Relaxed point defects in YBiGeO5 (Pbca)

Each is one defect in a periodic cell, named by the atoms that it adds and removes. Nearby atoms may have rearranged, and its site needn't be the most stable one. Unless it was free, the lattice is the bulk crystal's, which may come from another functional.

O in place of one Y atom (Bi16Ge16O81Y15, charge -2, atomic moments summing to 0.9 μB), loosely relaxed in r2SCAN:
128
Lattice="-10.7029 0 0 0 0 -11.0656 0 -15.2741 0" pbc="T T T"
O -9.679 -2.215 -10.917
O -3.655 -13.381 -10.776
O -4.384 -5.676 -10.757
O -8.873 -13.818 -10.672
O -9.685 -5.653 -10.739
O -9.386 -15.206 -10.574
O -9.116 -8.554 -10.57
O -3.749 -8.531 -10.617
O -4.386 -1.009 -10.621
Ge -5.305 -9.107 -9.973
Ge -0.002 -9.088 -9.967
Ge -2.78 -1.455 -9.995
Ge -8.213 -1.389 -9.982
Y -5.277 -14.482 -9.502
Y -8.074 -6.799 -9.468
Y -2.761 -6.76 -9.512
Bi -2.793 -11.717 -9.441
Bi -5.183 -3.964 -9.436
Bi -10.329 -3.892 -9.41
Bi -8.383 -11.685 -9.3
O -3.064 -3.09 -9.277
O -4.951 -10.674 -9.214
O -10.422 -10.601 -9.074
O -8.302 -2.962 -9.002
O -7.176 -0.365 -8.964
O -6.118 -7.934 -8.937
O -0.806 -7.899 -8.95
O -2.045 -0.387 -8.879
O -6.692 -12.933 -8.525
O -1.331 -5.25 -8.518
O -6.7 -5.302 -8.413
O -1.368 -12.887 -8.339
O -4.024 -12.977 -8.164
O -9.336 -5.279 -8.078
O -4.033 -5.285 -8.143
O -9.27 -12.73 -7.745
O -7.55 -10.487 -7.66
O -9.734 -0.481 -7.68
O -8.829 -7.905 -7.623
O -3.458 -7.878 -7.635
O -4.588 -0.31 -7.615
O -0.376 -3.011 -7.496
O -2.483 -10.631 -7.39
O -5.64 -3.061 -7.358
Y -8.022 -14.493 -7.167
Y -2.53 -14.471 -7.156
Bi -5.528 -11.659 -7.233
Bi -2.477 -3.934 -7.237
Y -5.413 -6.778 -7.076
Y -0.085 -6.767 -7.096
Bi -7.758 -3.951 -7.066
Bi -0.319 -11.634 -7.04
Ge -7.983 -9.087 -6.637
Ge -2.68 -9.062 -6.597
Ge -10.69 -1.465 -6.647
Ge -5.371 -1.465 -6.57
O -6.424 -8.563 -5.977
O -1.079 -8.555 -5.994
O -6.974 -0.995 -5.982
O -1.564 -0.971 -5.985
O -6.36 -13.358 -5.877
O -1.698 -5.665 -5.854
O -7.004 -5.725 -5.761
O -1.028 -13.365 -5.743
O -9.022 -9.634 -5.291
O -9.677 -2.032 -5.28
O -3.715 -9.464 -5.199
O -4.33 -1.922 -5.198
O -9.076 -14.353 -5.076
O -3.727 -14.306 -5.074
O -9.665 -6.703 -5.063
O -4.315 -6.649 -5.053
Ge -5.325 -13.794 -4.496
Ge -2.721 -6.13 -4.466
Ge -10.645 -13.851 -4.431
Ge -8.099 -6.144 -4.421
Y -10.655 -8.466 -3.977
Y -8.11 -0.845 -4.017
Y -2.698 -0.808 -3.969
Bi -8.269 -11.285 -3.863
Bi -2.97 -11.239 -3.932
Y -5.336 -8.418 -3.948
Bi -10.521 -3.606 -3.9
Bi -5.16 -3.638 -3.845
O -5.068 -12.21 -3.666
O -10.349 -12.282 -3.599
O -8.423 -4.586 -3.63
O -3.032 -4.594 -3.617
O -0.718 -15.047 -3.423
O -6.178 -14.903 -3.427
O -7.308 -7.323 -3.379
O -1.896 -7.293 -3.429
O -1.365 -9.956 -2.952
O -6.721 -9.953 -2.901
O -6.708 -2.292 -2.916
O -1.35 -2.318 -2.908
O -9.393 -2.262 -2.653
O -9.403 -9.959 -2.609
O -4.056 -9.912 -2.598
O -4.021 -2.322 -2.578
O -8.749 -14.954 -2.167
O -3.508 -14.914 -2.172
O -9.954 -7.31 -2.081
O -4.592 -7.272 -2.108
O -2.472 -12.139 -1.914
O -5.745 -4.565 -1.847
O -0.329 -4.567 -1.841
O -7.78 -12.182 -1.73
Bi -0.312 -11.326 -1.631
Bi -5.569 -11.245 -1.602
Y -2.627 -8.434 -1.562
Bi -2.446 -3.589 -1.595
Bi -7.934 -3.487 -1.55
Y -5.412 -0.825 -1.584
Y -8.008 -8.472 -1.523
Y -0.032 -0.713 -1.371
Ge -7.859 -13.858 -1.154
Ge -2.656 -13.769 -1.135
Ge -5.43 -6.129 -1.062
Ge -0.043 -6.129 -1.045
O -1.006 -14.12 -0.734
O -6.257 -14.247 -0.546
O -1.63 -6.66 -0.456
O -6.994 -6.698 -0.435
O -6.37 -9.554 -0.271
O -1.025 -9.543 -0.289
O -7.1 -1.808 -0.292
O -1.76 -1.833 -0.335

O in place of one Y atom (Bi16Ge16O81Y15, charge -4, atomic moments summing to 0.9 μB), loosely relaxed in r2SCAN:
128
Lattice="-10.7029 0 0 0 0 -11.0656 0 -15.2741 0" pbc="T T T"
O -9.075 -12.82 -10.998
O -9.569 -2.193 -11.041
O -9.006 -15.203 -10.861
O -3.679 -13.395 -10.775
O -9.663 -5.696 -10.757
O -4.371 -5.683 -10.756
O -9.111 -8.578 -10.566
O -3.764 -8.547 -10.607
O -4.354 -0.986 -10.617
Ge -8.154 -1.393 -10.053
Ge -5.326 -9.123 -9.98
Ge -0.007 -9.089 -9.967
Ge -2.757 -1.465 -9.998
Y -5.299 -14.488 -9.489
Y -8.102 -6.805 -9.458
Y -2.758 -6.762 -9.495
Bi -10.384 -3.881 -9.458
Bi -2.824 -11.714 -9.422
Bi -5.18 -3.963 -9.436
Bi -8.304 -11.536 -9.341
O -3.041 -3.108 -9.292
O -4.98 -10.666 -9.167
O -10.419 -10.611 -9.1
O -8.346 -2.95 -9.023
O -6.142 -7.965 -8.925
O -0.798 -7.908 -8.934
O -7.162 -0.412 -8.928
O -2.017 -0.419 -8.864
O -6.693 -12.934 -8.527
O -1.383 -12.896 -8.354
O -6.715 -5.304 -8.434
O -1.372 -5.325 -8.439
O -4.024 -12.993 -8.154
O -9.354 -5.291 -8.094
O -4.056 -5.295 -8.141
O -9.272 -12.759 -7.913
O -9.801 -0.472 -7.693
O -8.818 -7.935 -7.596
O -3.466 -7.881 -7.629
O -4.578 -0.327 -7.61
O -2.423 -10.614 -7.414
O -5.66 -3.062 -7.372
O -0.376 -3.062 -7.421
O -7.596 -10.589 -7.331
Y -8.066 -14.495 -7.217
Y -2.524 -14.482 -7.158
Bi -5.556 -11.682 -7.183
Bi -2.469 -3.964 -7.217
Bi -0.252 -11.673 -7.097
Y -5.429 -6.77 -7.071
Y -0.085 -6.751 -7.076
Bi -7.809 -3.946 -7.112
Ge -2.669 -9.064 -6.601
Ge -5.394 -1.472 -6.575
Ge -0.015 -1.482 -6.645
Ge -7.99 -9.065 -6.525
O -1.089 -8.534 -5.97
O -7 -1.001 -6.004
O -1.591 -0.984 -5.977
O -6.363 -13.398 -5.882
O -6.417 -8.5 -5.927
O -1.014 -13.371 -5.762
O -7.014 -5.709 -5.767
O -1.687 -5.644 -5.787
O -9.679 -1.991 -5.274
O -9.041 -9.516 -5.165
O -3.72 -9.486 -5.223
O -4.361 -1.927 -5.192
O -9.095 -14.33 -5.125
O -3.701 -14.313 -5.096
O -9.674 -6.67 -5.039
O -4.312 -6.654 -5.048
Ge -5.301 -13.812 -4.513
Ge -10.653 -13.86 -4.428
Ge -8.092 -6.133 -4.415
Ge -2.733 -6.126 -4.428
Y -8.103 -0.796 -4.016
Y -2.722 -0.82 -3.963
Bi -2.919 -11.223 -3.924
Y -10.657 -8.473 -3.94
Y -5.32 -8.429 -3.934
Bi -10.496 -3.598 -3.923
Bi -8.26 -11.342 -3.842
Bi -5.207 -3.62 -3.808
O -5.021 -12.221 -3.713
O -10.371 -12.302 -3.574
O -8.407 -4.571 -3.629
O -3.076 -4.603 -3.573
O -6.104 -14.973 -3.475
O -0.751 -15.052 -3.434
O -7.295 -7.306 -3.362
O -1.913 -7.296 -3.398
O -6.705 -9.971 -2.92
O -1.346 -9.955 -2.931
O -6.731 -2.264 -2.889
O -1.361 -2.338 -2.935
O -9.391 -2.238 -2.686
O -4.044 -9.919 -2.621
O -9.377 -10.036 -2.516
O -4.038 -2.315 -2.549
O -8.82 -14.829 -2.289
O -3.523 -14.905 -2.172
O -9.948 -7.34 -2.077
O -4.586 -7.283 -2.095
O -7.547 -12.384 -2.012
O -2.503 -12.147 -1.904
O -0.323 -4.591 -1.859
O -5.762 -4.579 -1.826
Bi -0.289 -11.386 -1.574
Bi -5.593 -11.35 -1.649
Y -2.628 -8.466 -1.55
Bi -2.436 -3.58 -1.593
Y -5.441 -0.784 -1.563
Y -7.989 -8.499 -1.524
Bi -7.978 -3.455 -1.505
Y -10.676 -0.691 -1.371
Ge -2.668 -13.774 -1.129
Ge -5.427 -6.139 -1.053
Ge -8.075 -13.884 -0.977
Ge -0.03 -6.147 -1.045
O -1.013 -14.117 -0.729
O -6.405 -14.284 -0.452
O -6.972 -6.739 -0.412
O -1.617 -6.682 -0.446
O -6.378 -9.603 -0.276
O -1.037 -9.557 -0.272
O -1.733 -1.815 -0.343
O -6.939 -1.927 -0.237

O in place of one Bi atom (Bi15Ge16O81Y16, charge +1, atomic moments summing to 1.8 μB), loosely relaxed in r2SCAN:
128
Lattice="-10.7029 0 0 0 0 -11.0656 0 -15.2741 0" pbc="T T T"
O -3.709 -13.366 -10.775
O -9.052 -13.334 -10.774
O -4.293 -5.669 -10.794
O -9.112 -8.527 -10.617
O -3.743 -8.536 -10.642
O -4.319 -1 -10.592
O -9.659 -0.938 -10.59
Ge -10.678 -9.092 -9.997
Ge -5.313 -9.098 -10.006
Ge -8.102 -1.508 -9.978
Ge -2.708 -1.472 -9.991
Y -8.025 -6.797 -9.601
Y -10.64 -14.474 -9.488
Y -5.311 -14.471 -9.505
Y -2.747 -6.844 -9.535
Bi -2.9 -11.662 -9.449
Bi -8.255 -11.631 -9.446
Bi -5.078 -4 -9.415
O -8.157 -3.104 -9.252
O -4.98 -10.651 -9.186
O -10.347 -10.637 -9.16
O -10.655 -4.789 -9.054
O -3.019 -2.993 -9.091
O -6.103 -7.922 -8.965
O -7.272 -0.326 -8.962
O -1.915 -0.302 -8.955
O -0.782 -7.943 -8.925
O -1.335 -12.952 -8.466
O -6.698 -12.944 -8.475
O -1.154 -5.255 -8.543
O -6.743 -5.318 -8.44
O -9.648 -5.393 -8.338
O -4.024 -12.963 -8.139
O -9.367 -12.944 -8.127
O -3.906 -5.295 -8.143
O -8.772 -7.865 -7.652
O -3.444 -7.95 -7.659
O -9.927 -0.356 -7.611
O -4.582 -0.351 -7.649
O -7.666 -10.619 -7.451
O -2.355 -10.694 -7.428
O -5.763 -3.052 -7.357
Bi -7.823 -3.842 -7.283
Bi -5.575 -11.636 -7.18
Bi -0.232 -11.643 -7.155
O -0.343 -3.118 -7.185
Y -7.981 -14.446 -7.092
Y -2.622 -14.446 -7.093
Y -5.414 -6.75 -7.08
Y -0.086 -6.974 -6.988
Bi -2.411 -3.751 -7.049
Ge -7.973 -9.066 -6.622
Ge -2.689 -9.142 -6.615
Ge -5.412 -1.461 -6.582
Ge -0.041 -1.485 -6.541
O -1.097 -8.654 -5.966
O -6.401 -8.524 -6.004
O -7.005 -0.972 -5.986
O -1.665 -0.98 -5.995
O -1.682 -5.68 -5.938
O -6.358 -13.352 -5.836
O -1.006 -13.364 -5.829
O -7.011 -5.595 -5.784
O -3.738 -9.586 -5.253
O -9.035 -9.538 -5.268
O -4.335 -1.959 -5.252
O -9.066 -14.282 -5.056
O -3.732 -14.332 -5.075
O -9.634 -6.68 -5.071
O -4.29 -6.666 -5.097
O -9.707 -1.848 -5.133
Ge -10.665 -13.797 -4.45
Ge -5.308 -13.792 -4.467
Ge -8.045 -6.153 -4.458
Ge -2.698 -6.134 -4.525
Y -5.283 -8.439 -3.98
Y -2.729 -0.813 -3.957
Bi -8.25 -11.282 -3.912
Bi -2.899 -11.263 -3.894
Y -10.629 -8.492 -3.949
Bi -10.501 -3.645 -3.923
Bi -5.126 -3.635 -3.919
Y -8.083 -0.791 -3.944
O -4.991 -12.23 -3.654
O -2.991 -4.556 -3.731
O -10.372 -12.224 -3.644
O -1.878 -7.284 -3.474
O -8.424 -4.659 -3.524
O -6.113 -14.954 -3.421
O -0.78 -14.949 -3.405
O -7.231 -7.313 -3.417
O -6.71 -2.338 -2.954
O -6.679 -9.96 -2.947
O -1.334 -9.946 -2.916
O -1.326 -2.324 -2.945
O -9.355 -9.976 -2.601
O -4 -9.932 -2.589
O -4.02 -2.33 -2.609
O -9.377 -2.383 -2.526
O -9.932 -7.346 -2.153
O -4.496 -7.235 -2.167
O -8.827 -14.952 -2.108
O -3.453 -14.96 -2.108
O -0.421 -4.645 -2.005
O -7.669 -12.253 -1.902
O -2.335 -12.236 -1.876
O -5.767 -4.586 -1.84
Bi -5.568 -11.268 -1.633
Bi -0.232 -11.287 -1.622
Y -7.97 -8.471 -1.586
Y -2.572 -8.421 -1.591
Bi -7.825 -3.626 -1.618
Bi -2.437 -3.641 -1.634
Y -5.396 -0.832 -1.569
Y -0.069 -0.834 -1.523
Ge -7.999 -13.805 -1.065
Ge -2.64 -13.804 -1.063
Ge -5.348 -6.161 -1.078
Ge -10.659 -6.119 -1.117
O -6.423 -14.358 -0.46
O -6.89 -6.76 -0.469
O -1.058 -14.321 -0.448
O -1.489 -6.676 -0.398
O -7.092 -1.918 -0.362
O -6.37 -9.573 -0.294
O -1.028 -9.566 -0.281
O -1.705 -1.937 -0.313
O -9.378 -5.541 -0.012

O in place of one Bi atom (Bi15Ge16O81Y16, charge +3), loosely relaxed in r2SCAN:
128
Lattice="-10.7029 0 0 0 0 -11.0656 0 -15.2741 0" pbc="T T T"
O -3.749 -13.366 -10.798
O -9.065 -13.286 -10.788
O -4.236 -5.582 -10.838
O -3.796 -8.456 -10.674
O -9.198 -8.347 -10.666
O -4.357 -1.03 -10.59
O -9.649 -0.89 -10.617
Ge -5.324 -9.084 -9.994
Ge -10.695 -9.039 -10.007
Ge -8.142 -1.534 -9.971
Ge -2.726 -1.465 -9.996
Y -7.967 -6.809 -9.585
Y -10.665 -14.461 -9.489
Y -5.32 -14.497 -9.507
Bi -2.9 -11.663 -9.476
Y -2.716 -6.802 -9.535
Bi -8.264 -11.637 -9.42
Bi -5.062 -3.958 -9.384
O -8.254 -3.103 -9.2
O -10.258 -10.556 -9.142
O -4.915 -10.608 -9.147
O -10.657 -4.815 -9.094
O -3.025 -2.974 -9.081
O -7.284 -0.355 -8.976
O -1.941 -0.275 -8.977
O -0.825 -7.968 -8.885
O -6.111 -7.939 -8.912
O -6.695 -12.928 -8.492
O -1.335 -12.933 -8.474
O -1.169 -5.264 -8.482
O -9.603 -5.438 -8.395
O -6.739 -5.318 -8.429
O -4.025 -12.962 -8.152
O -9.374 -12.924 -8.117
O -3.902 -5.283 -8.138
O -8.759 -7.862 -7.662
O -3.435 -7.92 -7.665
O -4.601 -0.358 -7.641
O -9.945 -0.338 -7.61
O -2.349 -10.673 -7.462
O -7.578 -10.568 -7.516
O -5.83 -3.053 -7.356
Bi -7.881 -3.913 -7.291
Bi -5.54 -11.634 -7.183
Bi -0.264 -11.623 -7.15
Y -2.634 -14.453 -7.095
Y -7.994 -14.449 -7.091
Y -5.381 -6.749 -7.072
Bi -2.34 -3.806 -7.073
O -0.26 -3.137 -7.102
Y -0.073 -6.962 -6.999
Ge -7.963 -9.054 -6.627
Ge -2.681 -9.125 -6.632
Ge -5.435 -1.473 -6.582
Ge -0.03 -1.472 -6.521
O -1.09 -8.657 -5.966
O -6.428 -8.471 -5.962
O -1.665 -0.977 -6.002
O -7.009 -0.938 -5.974
O -1.653 -5.69 -5.884
O -6.36 -13.329 -5.829
O -1.025 -13.326 -5.821
O -7.007 -5.542 -5.738
O -9.027 -9.589 -5.295
O -3.747 -9.593 -5.283
O -4.364 -2 -5.251
O -3.753 -14.355 -5.088
O -9.074 -14.263 -5.064
O -9.594 -6.72 -5.086
O -4.274 -6.679 -5.092
O -9.713 -1.808 -5.083
Ge -10.675 -13.79 -4.453
Ge -5.313 -13.8 -4.459
Ge -2.691 -6.146 -4.492
Ge -8.038 -6.176 -4.429
Y -10.621 -8.509 -3.956
Y -5.265 -8.433 -3.965
Bi -10.557 -3.631 -3.967
Y -2.757 -0.821 -3.967
Bi -8.246 -11.299 -3.895
Bi -2.896 -11.251 -3.894
Bi -5.133 -3.655 -3.931
Y -8.082 -0.766 -3.944
O -3.019 -4.569 -3.707
O -10.361 -12.229 -3.629
O -4.972 -12.247 -3.634
O -1.859 -7.299 -3.456
O -8.49 -4.693 -3.489
O -6.112 -14.972 -3.414
O -0.804 -14.943 -3.421
O -7.191 -7.295 -3.378
O -1.345 -2.323 -2.962
O -6.667 -9.968 -2.925
O -1.328 -9.949 -2.902
O -6.757 -2.376 -2.948
O -9.353 -9.996 -2.589
O -3.988 -9.913 -2.578
O -4.052 -2.367 -2.591
O -9.417 -2.455 -2.451
O -9.863 -7.321 -2.2
O -4.446 -7.173 -2.19
O -8.854 -14.954 -2.114
O -3.475 -14.99 -2.103
O -0.474 -4.665 -2.096
O -7.617 -12.294 -1.908
O -2.349 -12.246 -1.892
O -5.962 -4.65 -1.794
Bi -7.907 -3.701 -1.667
Bi -5.551 -11.286 -1.634
Bi -0.248 -11.307 -1.616
Y -7.966 -8.489 -1.588
Y -2.54 -8.401 -1.585
Bi -2.441 -3.648 -1.629
Y -5.417 -0.869 -1.561
Y -0.104 -0.81 -1.535
Ge -10.527 -6.041 -1.194
Ge -8.012 -13.825 -1.065
Ge -2.669 -13.811 -1.08
Ge -5.326 -6.183 -1.047
O -1.077 -14.302 -0.453
O -6.481 -14.46 -0.436
O -6.762 -6.943 -0.389
O -9.036 -5.226 -0.427
O -1.274 -6.653 -0.341
O -7.165 -2.134 -0.349
O -1.732 -1.907 -0.332
O -6.446 -9.678 -0.197
O -1.06 -9.591 -0.247

O in place of one Bi atom (Bi15Ge16O81Y16, charge -1), loosely relaxed in r2SCAN:
128
Lattice="-10.7029 0 0 0 0 -11.0656 0 -15.2741 0" pbc="T T T"
O -3.698 -13.351 -10.77
O -9.054 -13.309 -10.766
O -4.26 -5.648 -10.792
O -9.108 -8.634 -10.605
O -3.774 -8.524 -10.645
O -4.314 -0.957 -10.589
O -9.646 -0.894 -10.594
Ge -10.697 -9.124 -9.99
Ge -5.341 -9.087 -10.008
Ge -8.073 -1.465 -10.005
Ge -2.716 -1.469 -9.987
Y -8.095 -6.802 -9.607
Y -10.639 -14.462 -9.48
Y -5.317 -14.457 -9.5
Y -2.747 -6.817 -9.523
Bi -8.268 -11.615 -9.426
Bi -2.9 -11.649 -9.444
Bi -5.12 -3.984 -9.385
O -8.131 -3.085 -9.331
O -4.976 -10.642 -9.185
O -10.382 -10.672 -9.148
O -0.02 -4.885 -9.124
O -3.048 -2.98 -9.094
O -1.914 -0.298 -8.951
O -6.142 -7.959 -8.929
O -0.808 -7.98 -8.93
O -7.288 -0.283 -8.948
O -6.697 -12.926 -8.469
O -6.779 -5.321 -8.469
O -1.348 -12.954 -8.449
O -1.245 -5.296 -8.441
O -9.626 -5.432 -8.333
O -4.029 -12.958 -8.141
O -9.373 -12.938 -8.11
O -3.962 -5.3 -8.126
O -3.461 -7.946 -7.651
O -8.798 -7.908 -7.642
O -9.942 -0.326 -7.602
O -4.599 -0.338 -7.639
O -2.378 -10.7 -7.408
O -7.669 -10.636 -7.426
Bi -7.969 -3.884 -7.362
O -5.81 -3.043 -7.38
Bi -5.573 -11.617 -7.178
Y -2.634 -14.458 -7.089
Y -7.98 -14.437 -7.075
Bi -0.245 -11.646 -7.141
Y -5.455 -6.747 -7.088
Bi -2.329 -3.836 -7.102
O -0.277 -3.113 -7.145
Y -0.09 -6.939 -7.024
Ge -7.98 -9.076 -6.608
Ge -2.691 -9.13 -6.613
Ge -5.422 -1.484 -6.587
Ge -0.035 -1.474 -6.529
O -1.085 -8.67 -5.992
O -6.409 -8.546 -5.984
O -1.655 -0.954 -5.984
O -6.985 -0.924 -5.964
O -1.702 -5.727 -5.892
O -1.02 -13.363 -5.817
O -6.361 -13.325 -5.831
O -7.073 -5.636 -5.839
O -9.039 -9.562 -5.256
O -4.343 -1.955 -5.251
O -3.735 -9.571 -5.242
O -3.743 -14.329 -5.067
O -9.661 -6.702 -5.074
O -4.329 -6.665 -5.086
O -9.689 -1.82 -5.131
O -9.066 -14.27 -5.046
Ge -5.319 -13.788 -4.463
Ge -2.734 -6.151 -4.495
Ge -8.076 -6.139 -4.472
Ge -10.669 -13.803 -4.446
Y -10.649 -8.5 -3.966
Y -5.296 -8.431 -3.963
Y -2.744 -0.837 -3.954
Bi -8.247 -11.282 -3.904
Bi -2.913 -11.261 -3.891
Bi -10.459 -3.626 -3.899
Bi -5.167 -3.646 -3.881
Y -8.08 -0.81 -3.919
O -10.377 -12.224 -3.651
O -5.009 -12.221 -3.656
O -3.007 -4.585 -3.683
O -8.412 -4.632 -3.568
O -1.92 -7.339 -3.487
O -6.13 -14.925 -3.4
O -0.788 -14.949 -3.4
O -7.263 -7.302 -3.421
O -1.339 -9.966 -2.918
O -6.691 -9.948 -2.931
O -6.699 -2.329 -2.941
O -1.338 -2.323 -2.93
O -9.363 -9.987 -2.603
O -4.009 -9.94 -2.583
O -4.022 -2.331 -2.598
O -9.374 -2.332 -2.541
O -10.016 -7.419 -2.155
O -4.474 -7.253 -2.173
O -3.451 -14.954 -2.109
O -8.832 -14.919 -2.104
O -0.393 -4.655 -1.967
O -7.685 -12.232 -1.89
O -2.336 -12.242 -1.884
O -5.711 -4.611 -1.863
Bi -5.586 -11.27 -1.621
Bi -0.229 -11.295 -1.628
Y -8.005 -8.437 -1.577
Y -2.566 -8.426 -1.583
Bi -2.431 -3.659 -1.629
Y -5.409 -0.827 -1.562
Bi -7.838 -3.634 -1.542
Y -0.065 -0.836 -1.53
Ge -7.997 -13.789 -1.053
Ge -2.639 -13.805 -1.063
Ge -10.651 -6.152 -1.081
Ge -5.306 -6.161 -1.076
O -6.398 -14.276 -0.458
O -1.051 -14.301 -0.444
O -6.79 -6.852 -0.432
O -1.52 -6.698 -0.409
O -7.062 -1.804 -0.373
O -6.409 -9.62 -0.268
O -1.055 -9.61 -0.266
O -1.712 -1.909 -0.314
O -9.29 -5.751 -0.077

O in place of one Bi atom (Bi15Ge16O81Y16, charge -3), loosely relaxed in r2SCAN:
128
Lattice="-10.7029 0 0 0 0 -11.0656 0 -15.2741 0" pbc="T T T"
O -9.682 -5.653 -10.965
O -3.702 -13.313 -10.766
O -4.166 -5.529 -10.843
O -9.038 -13.295 -10.742
O -3.848 -8.535 -10.661
O -9.18 -8.567 -10.587
O -9.644 -0.859 -10.597
O -4.31 -0.91 -10.587
Ge -5.465 -8.993 -10.059
Ge -0.032 -9.125 -9.966
Ge -8.082 -1.467 -9.994
Ge -2.717 -1.447 -9.986
Y -10.645 -14.422 -9.477
Y -5.307 -14.435 -9.483
Y -2.758 -6.751 -9.467
Bi -8.258 -11.583 -9.405
Bi -2.944 -11.563 -9.436
Y -8.089 -6.829 -9.428
O -8.168 -3.104 -9.374
Bi -5.183 -3.936 -9.349
O -10.418 -10.714 -9.205
O -4.994 -10.57 -9.181
O -3.033 -2.986 -9.174
O -1.921 -0.265 -8.952
O -0.91 -8.05 -8.912
O -7.286 -0.277 -8.945
O -6.24 -8.066 -8.763
O -6.686 -12.908 -8.475
O -6.697 -5.307 -8.476
O -1.364 -12.92 -8.447
O -1.375 -5.453 -8.406
O -9.379 -12.925 -8.099
O -4.029 -12.923 -8.147
O -4.062 -5.29 -8.131
O -9.274 -5.589 -8.039
O -8.977 -8.189 -7.713
O -3.517 -7.929 -7.628
O -9.951 -0.28 -7.612
O -4.592 -0.286 -7.607
O -2.395 -10.664 -7.393
Bi -8.122 -3.992 -7.395
O -5.74 -3.002 -7.391
O -7.676 -10.709 -7.341
Bi -5.562 -11.561 -7.192
Bi -0.25 -11.602 -7.163
Bi -2.255 -3.998 -7.246
O -0.2 -3.087 -7.237
Y -7.971 -14.416 -7.078
Y -2.629 -14.419 -7.088
Y -0.087 -6.789 -7.124
Y -5.451 -6.717 -7.057
Ge -8.037 -9.122 -6.585
Ge -2.7 -9.081 -6.598
Ge -5.413 -1.471 -6.582
Ge -0.045 -1.464 -6.573
O -1.115 -8.606 -5.967
O -6.969 -0.874 -5.954
O -1.642 -0.907 -5.988
O -6.512 -8.513 -5.914
O -6.356 -13.3 -5.841
O -1.015 -13.316 -5.811
O -6.993 -5.601 -5.756
O -1.582 -5.642 -5.691
O -9.086 -9.623 -5.224
O -3.759 -9.554 -5.235
O -4.387 -1.904 -5.182
O -3.731 -14.281 -5.052
O -9.591 -6.748 -5.067
O -4.266 -6.67 -5.073
O -9.714 -1.763 -5.147
O -9.057 -14.246 -5.044
Ge -5.329 -13.765 -4.47
Ge -10.66 -13.77 -4.45
Ge -8.051 -6.12 -4.441
Ge -2.704 -6.132 -4.411
Y -10.661 -8.47 -4.003
Bi -10.477 -3.571 -3.951
Y -2.751 -0.817 -3.965
Bi -8.234 -11.232 -3.867
Bi -2.943 -11.243 -3.895
Y -5.315 -8.397 -3.938
Bi -5.186 -3.646 -3.876
Y -8.08 -0.796 -3.935
O -10.351 -12.204 -3.641
O -5.038 -12.203 -3.648
O -8.451 -4.6 -3.564
O -3.09 -4.606 -3.558
O -6.129 -14.905 -3.397
O -0.79 -14.91 -3.403
O -1.877 -7.309 -3.393
O -7.244 -7.238 -3.327
O -1.346 -9.964 -2.934
O -6.689 -9.901 -2.876
O -6.709 -2.32 -2.927
O -1.366 -2.293 -2.939
O -9.357 -9.939 -2.56
O -4.034 -9.929 -2.584
O -9.406 -2.284 -2.571
O -4.052 -2.325 -2.556
O -4.402 -7.202 -2.228
O -8.817 -14.897 -2.1
O -3.444 -14.935 -2.102
O -10.033 -7.393 -2.139
O -0.452 -4.647 -2.035
O -7.686 -12.214 -1.853
O -2.348 -12.216 -1.888
O -5.833 -4.708 -1.845
Bi -5.615 -11.259 -1.58
Bi -0.223 -11.26 -1.624
Y -2.618 -8.468 -1.56
Bi -2.465 -3.602 -1.593
Y -5.419 -0.799 -1.552
Y -8.022 -8.333 -1.473
Bi -7.865 -3.616 -1.537
Y -0.066 -0.797 -1.539
Ge -0.15 -6.174 -1.196
Ge -2.643 -13.772 -1.056
Ge -7.992 -13.775 -1.033
Ge -5.216 -6.191 -1.039
O -1.043 -14.248 -0.451
O -8.358 -6.02 -0.454
O -6.385 -14.246 -0.449
O -1.637 -6.715 -0.443
O -7.055 -1.766 -0.363
O -1.072 -9.605 -0.276
O -1.707 -1.823 -0.33
O -6.358 -7.276 -0.227
O -6.587 -9.81 -0.148
